Relaxed structures from a DFT study of an adatom of N on free-standing monolayer 1T-HfS2

They can include metastable forms and reference structures, such as a clean host or a free molecule. Learned potentials proposed many of the starting structures, and made any amorphous part.

A slab (Hf36NS72, charge +2, net moment 1 μB), relaxed in r2SCAN+rVV10:
109
Lattice="21.7999 0 0 -10.8999 18.8793 0 0 0 19" pbc="T T F"
S 16.299 1.02 7.637
S 20.1 1.091 7.603
S 7.229 16.717 7.623
S 12.559 1.11 7.726
S 18.178 4.224 7.692
S 9.103 13.57 7.705
S 10.944 16.8 7.729
S 0.069 4.206 7.81
S 14.478 4.205 7.753
S 12.686 7.337 7.81
S -1.777 7.364 7.803
S 16.35 7.364 7.764
S 7.263 10.425 7.823
S -3.609 10.513 7.83
S 10.895 10.468 7.808
S 14.54 10.497 7.807
S 5.453 13.564 7.79
S 12.736 13.631 7.8
S 1.817 1.033 7.889
S 5.436 1.049 7.949
S 9.052 1.049 7.933
S 3.639 4.173 7.932
S 7.244 4.174 7.942
S 10.85 4.189 7.871
S 1.852 7.342 7.881
S 5.445 7.311 7.91
S 9.059 7.306 7.868
S 0.035 10.509 7.87
S 3.645 10.485 7.887
S -5.427 13.658 7.857
S -1.79 13.655 7.883
S 1.847 13.651 7.886
S -7.245 16.808 7.878
S -3.625 16.802 7.922
S 0.007 16.796 7.906
S 3.717 16.802 7.882
Hf 18.258 0.059 8.804
Hf 14.32 0.149 8.973
Hf 9.12 15.664 8.994
Hf -1.806 3.195 9.131
Hf 16.354 3.18 9.096
Hf 5.529 15.589 9.149
Hf -3.625 6.318 9.174
Hf 14.546 6.314 9.191
Hf 12.733 9.432 9.237
Hf -5.436 9.45 9.233
Hf 7.296 12.5 9.219
Hf 10.935 12.554 9.224
Hf -9.068 15.711 9.23
Hf 10.88 18.853 9.237
Hf 1.813 3.136 9.338
Hf 12.679 3.231 9.28
Hf 0.009 6.302 9.269
Hf 10.885 6.309 9.294
Hf -1.805 9.449 9.267
Hf 1.819 9.429 9.32
Hf 5.45 9.407 9.325
Hf 9.095 9.413 9.275
Hf -7.247 12.582 9.253
Hf -3.622 12.586 9.296
Hf 0.01 12.592 9.317
Hf 3.627 12.551 9.33
Hf -5.444 15.725 9.326
Hf -1.813 15.721 9.334
Hf 1.839 15.74 9.31
Hf 7.234 -0.002 9.384
Hf 5.438 3.142 9.401
Hf 9.061 3.151 9.379
Hf 3.63 6.28 9.361
Hf 7.258 6.28 9.361
Hf -7.28 18.87 9.363
Hf -0.08 18.874 9.366
N 8.973 17.843 10.045
S 18.171 2.004 10.44
S 14.585 2.04 10.553
S -1.852 5.205 10.629
S 16.366 5.196 10.59
S 7.371 14.665 10.57
S 10.82 14.725 10.596
S -0.114 2.039 10.661
S 12.759 5.26 10.699
S -3.636 8.362 10.662
S -0.013 8.38 10.724
S 10.924 8.401 10.71
S 14.548 8.375 10.661
S -5.453 11.523 10.7
S -1.807 11.531 10.73
S 9.107 11.544 10.674
S 12.713 11.54 10.678
S 5.503 11.552 10.718
S -7.305 14.672 10.709
S 3.74 14.733 10.695
S -9.192 17.8 10.712
S 1.935 17.916 10.651
S 3.585 2.081 10.804
S 7.264 2.092 10.825
S 10.941 2.114 10.754
S 1.772 5.231 10.758
S 5.442 5.25 10.812
S 9.106 5.261 10.78
S 3.635 8.396 10.772
S 7.289 8.406 10.754
S 1.836 11.545 10.762
S -3.63 14.671 10.758
S 0.049 14.703 10.757
S 6.068 17.742 10.849
S -5.481 17.808 10.799
S -1.807 17.82 10.806
S 8.099 17.769 11.397

A slab (Hf36NS72, net moment 1 μB), relaxed in r2SCAN+rVV10:
109
Lattice="21.7999 0 0 -10.8999 18.8793 0 0 0 19" pbc="T T F"
S 9.078 1.05 7.616
S 12.721 1.055 7.616
S 16.34 1.078 7.624
S 7.259 4.191 7.625
S 10.904 4.198 7.619
S 14.547 4.194 7.64
S -1.808 7.336 7.63
S 1.813 7.333 7.627
S 5.449 7.337 7.616
S 9.087 7.343 7.62
S 12.72 7.344 7.625
S 16.353 7.34 7.629
S -3.632 10.49 7.616
S 0.001 10.486 7.608
S 3.634 10.485 7.604
S 7.274 10.488 7.618
S 10.906 10.5 7.642
S 14.532 10.494 7.631
S -5.453 13.646 7.634
S -1.819 13.637 7.609
S 1.818 13.635 7.597
S 5.461 13.637 7.617
S 9.103 13.613 7.631
S -3.645 16.782 7.629
S -0.003 16.784 7.604
S 3.642 16.788 7.615
S 5.435 1.043 7.658
S -0.003 4.183 7.675
S 3.621 4.186 7.656
S 18.179 4.183 7.673
S 12.711 13.656 7.681
S -7.284 16.783 7.682
S 7.296 16.794 7.68
S 1.75 1.01 7.82
S 20.054 1.007 7.812
S 10.896 16.863 7.825
Hf 10.884 0.002 9.042
Hf 18.093 0.066 9.025
Hf 1.818 9.439 9.048
Hf 5.444 9.425 9.043
Hf -0.002 12.585 9.039
Hf 3.628 12.585 9.034
Hf 9.103 15.633 9.038
Hf -1.817 15.735 9.049
Hf 1.813 15.729 9.033
Hf 3.615 0.009 9.131
Hf 7.254 0 9.071
Hf 1.818 3.129 9.126
Hf 5.448 3.145 9.085
Hf 9.08 3.145 9.052
Hf -1.801 3.16 9.145
Hf 12.711 3.15 9.062
Hf 16.344 3.18 9.116
Hf -3.62 6.302 9.066
Hf 0.011 6.293 9.088
Hf 3.627 6.283 9.071
Hf 7.264 6.29 9.053
Hf 10.896 6.29 9.06
Hf 14.533 6.302 9.064
Hf -5.442 9.444 9.055
Hf -1.812 9.441 9.052
Hf 9.084 9.432 9.064
Hf 12.725 9.433 9.066
Hf -7.253 12.594 9.071
Hf -3.63 12.59 9.054
Hf 7.245 12.558 9.072
Hf 10.927 12.56 9.119
Hf -5.446 15.743 9.092
Hf 5.448 15.731 9.068
Hf 3.6 18.874 9.069
Hf -9.067 15.741 9.161
Hf 10.842 18.851 9.483
S 7.282 2.1 10.505
S 10.898 2.094 10.489
S 14.517 2.094 10.508
S 18.14 2.084 10.549
S 9.084 5.244 10.491
S 12.715 5.247 10.498
S -1.825 5.288 10.539
S 1.83 5.287 10.533
S 5.46 5.256 10.505
S 16.349 5.265 10.522
S -3.629 8.404 10.497
S 0.004 8.412 10.498
S 3.636 8.406 10.49
S 7.262 8.39 10.49
S 10.902 8.386 10.499
S 14.54 8.393 10.502
S -5.436 11.533 10.499
S -1.808 11.542 10.486
S 1.818 11.544 10.477
S 5.436 11.532 10.488
S 9.071 11.522 10.51
S 12.734 11.523 10.525
S -7.232 14.655 10.546
S -3.613 14.677 10.5
S 0.007 14.683 10.477
S 3.623 14.678 10.481
S 7.251 14.659 10.502
S -5.406 17.823 10.536
S -1.801 17.826 10.49
S 1.807 17.822 10.486
S 5.425 17.832 10.497
S 3.665 2.118 10.56
S 0.007 2.265 10.645
S 10.872 14.661 10.559
S -8.935 17.758 10.651
S 8.81 17.676 10.777
N 10.136 18.424 11.403

A slab (Hf36NS72, net moment 1 μB), relaxed in r2SCAN+rVV10:
109
Lattice="21.7999 0 0 -10.8999 18.8793 0 0 0 19" pbc="T T F"
S 12.714 1.049 7.619
S 5.452 1.076 7.627
S 9.073 1.054 7.618
S 7.247 4.193 7.642
S 10.89 4.197 7.623
S 14.533 4.19 7.629
S -1.821 7.331 7.629
S 1.802 7.334 7.632
S 5.44 7.339 7.632
S 9.073 7.343 7.629
S 12.705 7.342 7.625
S 16.342 7.336 7.62
S -3.643 10.483 7.607
S -0.008 10.484 7.609
S 3.625 10.488 7.618
S 7.261 10.491 7.634
S 10.887 10.499 7.646
S 14.518 10.487 7.622
S -5.469 13.636 7.62
S -1.826 13.634 7.599
S 1.812 13.635 7.61
S 5.445 13.643 7.635
S 12.689 13.61 7.632
S -3.649 16.787 7.618
S -0.005 16.783 7.606
S 3.637 16.781 7.63
S 16.357 1.042 7.66
S -0.003 4.179 7.677
S 3.612 4.18 7.675
S 18.17 4.184 7.659
S 9.081 13.652 7.68
S -7.302 16.795 7.682
S 7.274 16.782 7.68
S 1.739 1.005 7.817
S 20.042 1.007 7.819
S 10.894 16.86 7.821
Hf 10.91 0 9.045
Hf 3.701 0.064 9.032
Hf -1.825 9.437 9.05
Hf 16.349 9.423 9.047
Hf -3.636 12.584 9.036
Hf -0.005 12.583 9.04
Hf 12.69 15.631 9.035
Hf -1.821 15.727 9.035
Hf 1.809 15.733 9.05
Hf 14.54 -0.002 9.073
Hf 18.178 0.007 9.13
Hf 9.082 3.149 9.066
Hf 12.713 3.144 9.057
Hf 16.344 3.144 9.088
Hf 19.976 3.127 9.128
Hf 5.45 3.179 9.116
Hf -0.018 6.29 9.089
Hf 3.613 6.3 9.068
Hf 7.26 6.3 9.067
Hf 10.897 6.289 9.066
Hf 14.529 6.288 9.058
Hf 18.166 6.281 9.072
Hf 1.805 9.439 9.054
Hf 5.435 9.443 9.058
Hf 9.068 9.431 9.07
Hf 12.709 9.431 9.07
Hf 3.623 12.588 9.056
Hf 7.246 12.592 9.071
Hf 10.866 12.559 9.122
Hf 14.547 12.557 9.076
Hf -5.455 15.731 9.072
Hf 5.437 15.742 9.093
Hf -3.605 18.874 9.071
Hf 1.795 3.156 9.15
Hf 9.058 15.739 9.155
Hf -10.853 18.848 9.48
S 7.277 2.093 10.509
S 10.895 2.092 10.493
S 14.51 2.098 10.508
S 9.077 5.245 10.502
S 12.708 5.242 10.497
S -1.838 5.284 10.534
S 1.817 5.286 10.541
S 5.444 5.263 10.524
S 16.333 5.254 10.509
S -3.644 8.404 10.493
S -0.012 8.409 10.499
S 3.621 8.403 10.499
S 7.253 8.392 10.505
S 10.891 8.386 10.504
S 14.531 8.389 10.495
S -5.444 11.532 10.492
S -1.826 11.542 10.478
S 1.8 11.54 10.487
S 5.428 11.532 10.501
S 9.058 11.523 10.528
S 12.721 11.522 10.514
S -7.261 14.66 10.503
S -3.631 14.677 10.483
S -0.014 14.681 10.478
S 3.605 14.676 10.501
S 7.225 14.654 10.545
S -5.43 17.831 10.501
S -1.814 17.82 10.489
S 1.794 17.824 10.492
S 5.398 17.82 10.537
S 3.656 2.083 10.554
S 18.128 2.114 10.562
S -0.016 2.261 10.646
S 10.918 14.663 10.556
S 8.928 17.754 10.65
S -8.819 17.675 10.778
N -10.145 18.43 11.401

A slab (Hf36NS72, charge +1), relaxed in r2SCAN+rVV10:
109
Lattice="21.7999 0 0 -10.8999 18.8793 0 0 0 19" pbc="T T F"
S 0.003 4.24 7.797
S -1.832 7.376 7.835
S 1.837 7.376 7.842
S 10.898 10.405 7.828
S 14.534 10.462 7.85
S 12.723 13.548 7.768
S 9.076 13.552 7.777
S 10.9 16.826 7.829
S 1.851 1.056 7.879
S 19.951 1.054 7.874
S 3.689 4.204 7.888
S 18.111 4.205 7.877
S 5.478 7.335 7.888
S 9.088 7.285 7.911
S 12.709 7.284 7.904
S 16.323 7.334 7.876
S -3.64 10.517 7.868
S 0.003 10.535 7.875
S 3.644 10.517 7.878
S 7.266 10.465 7.861
S -5.444 13.666 7.888
S -1.814 13.68 7.929
S 1.82 13.68 7.934
S 5.448 13.666 7.9
S -7.281 16.831 7.933
S 7.285 16.827 7.94
S 5.451 1.05 7.986
S 9.069 1.031 8.04
S 12.731 1.03 8.038
S 16.343 1.051 7.975
S 10.899 4.145 7.998
S 7.276 4.155 7.981
S 14.521 4.155 7.972
S -3.64 16.819 7.996
S 0.002 16.809 8.009
S 3.644 16.817 8
Hf 9.125 15.617 9.148
Hf 12.681 15.613 9.135
Hf -1.814 3.213 9.247
Hf 10.9 12.502 9.231
Hf 0.001 0.109 9.283
Hf 3.659 0.073 9.339
Hf 18.132 0.081 9.323
Hf 1.811 3.213 9.256
Hf -3.628 6.321 9.286
Hf 0 6.339 9.25
Hf 3.629 6.32 9.298
Hf -5.445 9.434 9.296
Hf 5.447 9.435 9.309
Hf 9.08 9.406 9.303
Hf 12.721 9.406 9.296
Hf -1.817 9.465 9.289
Hf 1.819 9.465 9.296
Hf 14.547 12.548 9.282
Hf -3.635 12.595 9.326
Hf 3.639 12.596 9.337
Hf 7.256 12.551 9.295
Hf 5.447 3.181 9.43
Hf 16.35 3.187 9.421
Hf 7.268 6.291 9.367
Hf 10.9 6.274 9.385
Hf 14.531 6.294 9.356
Hf 0.001 12.6 9.353
Hf -5.478 15.725 9.374
Hf -1.825 15.732 9.413
Hf 1.827 15.731 9.416
Hf 5.481 15.728 9.383
Hf 10.899 -0.001 9.472
Hf 9.08 3.143 9.461
Hf 12.719 3.143 9.458
Hf -3.63 18.87 9.489
Hf 3.626 18.87 9.489
S 10.906 14.603 10.637
S -0.005 2.246 10.684
S -1.803 5.282 10.702
S 1.799 5.282 10.709
S -3.627 8.407 10.73
S -0.001 8.404 10.716
S 3.627 8.407 10.741
S -5.468 11.535 10.74
S 9.1 11.521 10.709
S 12.707 11.52 10.702
S -7.348 14.661 10.706
S 7.353 14.665 10.717
S 3.565 2.114 10.79
S 18.232 2.116 10.78
S 5.417 5.282 10.804
S 9.074 5.268 10.841
S 12.731 5.269 10.836
S 16.384 5.283 10.794
S 7.264 8.403 10.766
S 10.903 8.402 10.763
S 14.54 8.403 10.756
S -1.827 11.537 10.76
S 1.826 11.538 10.766
S 5.47 11.536 10.753
S -3.671 14.669 10.807
S 0 14.671 10.831
S 3.673 14.672 10.815
S -5.55 17.825 10.839
S 5.555 17.833 10.837
S 7.234 2.11 10.885
S 10.901 2.1 10.9
S 14.569 2.113 10.88
S -9.289 17.569 10.893
S 9.311 17.575 10.904
S -1.832 17.812 10.898
S 1.834 17.813 10.9
N 10.913 18.272 11.232

A slab (Hf36NS72, charge +1), relaxed in r2SCAN+rVV10:
109
Lattice="21.7999 0 0 -10.8999 18.8793 0 0 0 19" pbc="T T F"
S 7.267 16.781 7.648
S 16.269 1.104 7.661
S 9.09 13.538 7.662
S 5.453 13.606 7.738
S 3.61 16.798 7.737
S 20.062 1.01 7.838
S 9.075 1.059 7.832
S 12.701 1.063 7.792
S 0.023 4.187 7.822
S 10.888 4.195 7.83
S 14.518 4.198 7.793
S 18.168 4.197 7.78
S -1.8 7.341 7.785
S 1.83 7.331 7.819
S 5.454 7.33 7.833
S 9.077 7.331 7.831
S 12.703 7.334 7.803
S 16.341 7.34 7.782
S -3.627 10.491 7.779
S 0.008 10.486 7.787
S 3.64 10.472 7.793
S 7.271 10.468 7.793
S 10.894 10.474 7.793
S 14.528 10.481 7.782
S -5.443 13.649 7.784
S -1.814 13.643 7.786
S 1.813 13.633 7.764
S 12.719 13.635 7.78
S -7.263 16.806 7.821
S -3.636 16.799 7.818
S -0.01 16.795 7.792
S 10.904 16.869 7.84
S 1.811 1.046 7.935
S 5.446 1.056 7.866
S 3.637 4.188 7.867
S 7.257 4.19 7.858
Hf 18.031 0.073 8.932
Hf 9.079 15.578 8.934
Hf 5.443 15.729 9.115
Hf 10.875 0 9.246
Hf -1.817 3.165 9.231
Hf 16.332 3.198 9.225
Hf -3.623 6.308 9.2
Hf 0.005 6.297 9.246
Hf 14.527 6.307 9.229
Hf -5.441 9.445 9.209
Hf -1.813 9.443 9.221
Hf 1.814 9.44 9.236
Hf 5.438 9.417 9.247
Hf 12.726 9.427 9.229
Hf 7.232 12.535 9.206
Hf 10.936 12.545 9.225
Hf -7.248 12.588 9.199
Hf -3.629 12.587 9.22
Hf -0.005 12.583 9.218
Hf 3.621 12.585 9.195
Hf -9.068 15.724 9.231
Hf -5.444 15.735 9.244
Hf -1.818 15.73 9.234
Hf 1.809 15.722 9.194
Hf 3.572 18.874 9.205
Hf 3.642 0.003 9.311
Hf 7.26 -0.001 9.283
Hf 5.454 3.148 9.319
Hf 9.08 3.147 9.284
Hf 1.825 3.152 9.312
Hf 12.705 3.154 9.257
Hf 3.629 6.288 9.285
Hf 7.266 6.289 9.285
Hf 10.893 6.289 9.269
Hf 9.084 9.426 9.257
Hf -0.001 0 9.402
S 7.324 14.751 10.539
S 5.538 17.847 10.538
S 18.144 1.997 10.574
S 14.551 2.079 10.647
S -3.634 8.391 10.65
S -5.451 11.537 10.649
S 9.076 11.562 10.647
S 3.673 14.707 10.605
S 10.802 14.714 10.575
S 7.281 2.09 10.731
S 10.914 2.088 10.698
S -0.042 2.202 10.739
S -1.839 5.25 10.664
S 9.092 5.249 10.717
S 12.732 5.247 10.686
S 16.359 5.241 10.659
S 1.807 5.274 10.72
S 5.451 5.259 10.732
S -0.005 8.401 10.671
S 3.632 8.415 10.695
S 7.265 8.408 10.699
S 10.91 8.402 10.686
S 14.541 8.395 10.664
S -1.813 11.54 10.657
S 12.719 11.547 10.659
S 1.827 11.554 10.654
S 5.454 11.567 10.657
S -7.272 14.662 10.664
S -3.627 14.674 10.669
S 0.02 14.685 10.653
S -9.013 17.742 10.739
S -5.428 17.806 10.719
S -1.797 17.817 10.693
S 1.844 17.819 10.656
S 3.638 2.1 10.754
S 8.829 17.686 11.053
N 10.172 18.457 11.352

A slab (Hf36NS72, charge +1), relaxed in HSE06:
109
Lattice="21.8967 0 0 -10.9484 18.9631 0 0 0 19" pbc="T T F"
S -0.002 4.261 7.801
S -1.844 7.413 7.848
S 1.841 7.413 7.844
S 10.949 10.447 7.836
S 9.117 13.608 7.784
S 12.781 13.604 7.782
S 10.948 16.898 7.845
S 1.86 1.055 7.888
S 20.035 1.055 7.892
S 3.706 4.224 7.886
S 18.188 4.225 7.892
S 9.131 7.317 7.915
S 12.767 7.317 7.918
S 5.503 7.369 7.886
S 16.394 7.369 7.893
S 7.299 10.512 7.864
S 14.599 10.51 7.868
S -3.658 10.566 7.888
S -0.001 10.585 7.89
S 3.657 10.568 7.883
S -5.47 13.727 7.911
S -1.825 13.741 7.95
S 1.824 13.742 7.948
S 5.471 13.73 7.909
S 9.11 1.036 8.05
S 5.482 1.056 7.986
S 16.412 1.058 7.99
S 7.311 4.174 7.982
S 10.949 4.165 8.008
S 14.586 4.175 7.987
S -7.318 16.905 7.955
S -3.658 16.891 8.014
S 0 16.883 8.025
S 3.658 16.893 8.015
S 7.321 16.906 7.959
S 12.787 1.036 8.051
Hf 10.948 12.553 9.234
Hf 9.168 15.679 9.157
Hf 12.731 15.677 9.151
Hf 0.001 0.105 9.298
Hf 3.688 0.084 9.333
Hf 18.203 0.087 9.334
Hf -1.82 3.228 9.255
Hf 1.818 3.228 9.251
Hf -3.644 6.349 9.298
Hf 3.644 6.349 9.29
Hf 0 6.369 9.253
Hf 9.119 9.447 9.305
Hf 12.777 9.447 9.308
Hf -5.47 9.476 9.311
Hf -1.826 9.509 9.303
Hf 1.826 9.509 9.299
Hf 5.47 9.476 9.305
Hf 7.287 12.604 9.298
Hf 14.61 12.602 9.299
Hf -3.653 12.652 9.345
Hf 3.653 12.653 9.342
Hf 5.473 3.203 9.427
Hf 16.422 3.204 9.434
Hf 7.301 6.321 9.363
Hf 10.948 6.302 9.392
Hf 14.594 6.322 9.369
Hf 0 12.658 9.368
Hf -5.505 15.797 9.39
Hf -1.834 15.802 9.428
Hf 1.834 15.802 9.427
Hf 5.506 15.798 9.391
Hf 10.947 0.001 9.479
Hf 9.121 3.158 9.464
Hf 12.774 3.158 9.467
Hf -3.643 18.954 9.498
Hf 3.64 18.954 9.501
S 10.951 14.656 10.642
S 0 2.258 10.683
S -1.809 5.305 10.705
S 1.811 5.305 10.701
S -3.643 8.443 10.74
S 0.001 8.44 10.719
S 3.644 8.443 10.734
S 9.137 11.569 10.709
S 12.759 11.569 10.71
S -7.385 14.728 10.717
S 7.385 14.728 10.718
S 3.583 2.128 10.782
S 18.313 2.127 10.787
S 5.439 5.308 10.796
S 9.11 5.293 10.84
S 12.784 5.293 10.843
S 16.456 5.308 10.803
S 7.293 8.439 10.76
S 10.947 8.439 10.767
S 14.602 8.44 10.766
S -5.494 11.585 10.754
S -1.835 11.588 10.772
S 1.836 11.587 10.77
S 5.494 11.584 10.75
S -3.689 14.737 10.82
S 0 14.738 10.841
S 3.689 14.736 10.819
S -5.576 17.913 10.842
S 5.575 17.914 10.844
S 7.264 2.124 10.883
S 10.947 2.111 10.904
S 14.631 2.123 10.888
S -9.359 17.631 10.922
S 9.373 17.633 10.931
S -1.84 17.895 10.906
S 1.838 17.894 10.907
N 10.957 18.326 11.218

A slab (Hf36NS72, charge +1), relaxed in HSE06:
109
Lattice="21.8967 0 0 -10.9484 18.9631 0 0 0 19" pbc="T T F"
S 16.337 1.113 7.602
S 9.133 13.59 7.606
S 7.311 16.861 7.607
S 12.754 1.065 7.737
S 14.583 4.215 7.734
S 18.26 4.209 7.738
S -1.802 7.37 7.738
S 12.758 7.366 7.741
S 16.418 7.372 7.723
S -3.64 10.541 7.725
S 0.011 10.532 7.737
S 3.657 10.517 7.744
S 7.301 10.513 7.741
S 10.942 10.522 7.738
S 14.593 10.533 7.725
S -5.467 13.717 7.741
S -1.822 13.706 7.738
S 1.823 13.694 7.712
S 5.48 13.667 7.687
S 12.775 13.708 7.743
S -0.012 16.87 7.743
S 3.629 16.874 7.685
S 20.173 0.998 7.842
S 5.461 1.058 7.846
S 9.11 1.062 7.789
S 0.028 4.197 7.799
S 3.648 4.2 7.845
S 7.283 4.205 7.82
S 10.931 4.212 7.776
S 1.84 7.359 7.78
S 5.475 7.359 7.791
S 9.113 7.362 7.778
S -7.3 16.888 7.801
S -3.656 16.876 7.781
S 10.949 16.97 7.846
S 1.805 1.041 7.95
Hf 18.096 0.083 8.874
Hf 9.12 15.627 8.878
Hf -3.637 6.337 9.143
Hf -5.464 9.487 9.146
Hf -7.279 12.645 9.147
Hf 3.637 12.641 9.138
Hf 1.817 15.793 9.137
Hf 5.468 15.799 9.059
Hf 3.584 18.961 9.148
Hf 7.292 -0.001 9.246
Hf 10.922 0.002 9.192
Hf -1.821 3.178 9.205
Hf 9.119 3.162 9.236
Hf 12.761 3.169 9.195
Hf 16.402 3.218 9.168
Hf 0.007 6.325 9.206
Hf 3.646 6.315 9.246
Hf 7.298 6.316 9.237
Hf 10.942 6.317 9.207
Hf 14.591 6.337 9.162
Hf -1.82 9.485 9.165
Hf 1.823 9.482 9.186
Hf 5.462 9.457 9.194
Hf 9.125 9.466 9.199
Hf 12.784 9.467 9.165
Hf -3.644 12.644 9.166
Hf -0.004 12.639 9.163
Hf 7.264 12.585 9.153
Hf 10.989 12.595 9.174
Hf -9.107 15.797 9.209
Hf -5.468 15.806 9.208
Hf -1.826 15.801 9.186
Hf 3.659 0.002 9.303
Hf 1.833 3.167 9.302
Hf 5.478 3.162 9.289
Hf 0.001 0.002 9.447
S 18.21 2.004 10.522
S 3.691 14.773 10.544
S 7.359 14.816 10.48
S 10.84 14.768 10.527
S 5.562 17.929 10.477
S 10.967 2.099 10.639
S 14.613 2.09 10.584
S -1.852 5.282 10.619
S 12.79 5.272 10.619
S 16.428 5.269 10.596
S -3.652 8.43 10.587
S -0.007 8.444 10.618
S 7.3 8.447 10.642
S 10.961 8.438 10.621
S 14.607 8.432 10.595
S 3.649 8.457 10.644
S -5.473 11.584 10.588
S -1.819 11.591 10.598
S 1.837 11.608 10.596
S 5.478 11.618 10.6
S 9.116 11.609 10.589
S 12.778 11.591 10.6
S -7.3 14.718 10.623
S -3.638 14.735 10.619
S 0.024 14.75 10.595
S -1.798 17.895 10.643
S 1.853 17.898 10.597
S 3.662 2.115 10.735
S 7.321 2.101 10.689
S -0.045 2.226 10.73
S 1.815 5.311 10.688
S 5.48 5.289 10.69
S 9.137 5.275 10.66
S -9.043 17.812 10.731
S -5.441 17.88 10.689
S 8.849 17.762 11.106
N 10.176 18.517 11.398

A slab (Hf36NS72, net moment 1 μB), relaxed in HSE06:
109
Lattice="21.8967 0 0 -10.9484 18.9631 0 0 0 19" pbc="T T F"
S 9.118 1.054 7.611
S 12.777 1.059 7.612
S 16.41 1.083 7.621
S 7.289 4.209 7.619
S 10.95 4.216 7.612
S 14.608 4.213 7.63
S -1.816 7.368 7.623
S 1.821 7.366 7.622
S 5.472 7.37 7.611
S 9.125 7.376 7.612
S 12.775 7.376 7.613
S 16.425 7.372 7.618
S -3.646 10.537 7.605
S 0.002 10.534 7.601
S 3.651 10.533 7.6
S 7.305 10.536 7.612
S 10.952 10.546 7.631
S 14.597 10.539 7.618
S -5.476 13.707 7.623
S -1.825 13.698 7.6
S 1.828 13.698 7.593
S 5.485 13.701 7.615
S 9.143 13.67 7.621
S -3.659 16.857 7.621
S -0.001 16.858 7.6
S 3.66 16.863 7.615
S 5.458 1.047 7.653
S -0.006 4.199 7.673
S 3.635 4.203 7.654
S 18.261 4.2 7.668
S 12.768 13.714 7.668
S -7.314 16.859 7.672
S 7.331 16.876 7.686
S 1.751 1.011 7.823
S 20.143 1.009 7.819
S 10.945 16.94 7.819
Hf 10.93 0.002 9.034
Hf 18.168 0.075 9.023
Hf 9.118 3.159 9.043
Hf 7.295 6.317 9.044
Hf 10.943 6.318 9.048
Hf 14.595 6.332 9.049
Hf -5.466 9.486 9.039
Hf -1.82 9.483 9.04
Hf 1.826 9.481 9.039
Hf 5.467 9.465 9.034
Hf -3.646 12.645 9.04
Hf -0.002 12.641 9.03
Hf 3.645 12.642 9.027
Hf 9.148 15.696 9.023
Hf -1.825 15.804 9.039
Hf 1.822 15.799 9.027
Hf 3.629 0.007 9.122
Hf 7.285 -0.001 9.061
Hf 1.821 3.139 9.124
Hf -1.81 3.173 9.144
Hf 5.47 3.158 9.075
Hf 12.765 3.165 9.053
Hf 16.412 3.2 9.103
Hf -3.636 6.33 9.054
Hf 0.011 6.32 9.079
Hf 3.641 6.309 9.062
Hf 9.123 9.473 9.053
Hf 12.781 9.475 9.05
Hf -7.284 12.649 9.053
Hf 7.277 12.612 9.065
Hf 10.977 12.614 9.104
Hf -9.105 15.81 9.143
Hf -5.469 15.812 9.079
Hf 5.474 15.803 9.066
Hf 3.612 18.959 9.065
Hf 10.887 18.928 9.491
S 3.681 2.125 10.549
S 7.314 2.109 10.492
S 10.945 2.104 10.476
S 14.579 2.107 10.495
S 18.211 2.1 10.54
S -1.835 5.315 10.527
S 1.837 5.311 10.522
S 5.483 5.279 10.492
S 9.124 5.268 10.477
S 12.771 5.272 10.481
S 16.418 5.292 10.506
S -3.647 8.443 10.48
S 0.003 8.45 10.484
S 3.653 8.443 10.477
S 7.294 8.427 10.476
S 10.951 8.424 10.482
S 14.604 8.432 10.483
S -5.46 11.584 10.479
S -1.817 11.593 10.47
S 1.827 11.595 10.464
S 5.461 11.583 10.477
S 9.113 11.573 10.495
S 12.792 11.573 10.506
S -7.263 14.717 10.526
S -3.629 14.741 10.484
S 0.006 14.748 10.464
S 3.64 14.744 10.472
S 7.29 14.724 10.489
S 10.924 14.723 10.539
S -5.43 17.899 10.521
S -1.81 17.905 10.477
S 1.813 17.902 10.477
S 5.448 17.915 10.489
S 0.004 2.275 10.64
S -8.975 17.829 10.639
S 8.855 17.755 10.775
N 10.172 18.507 11.407
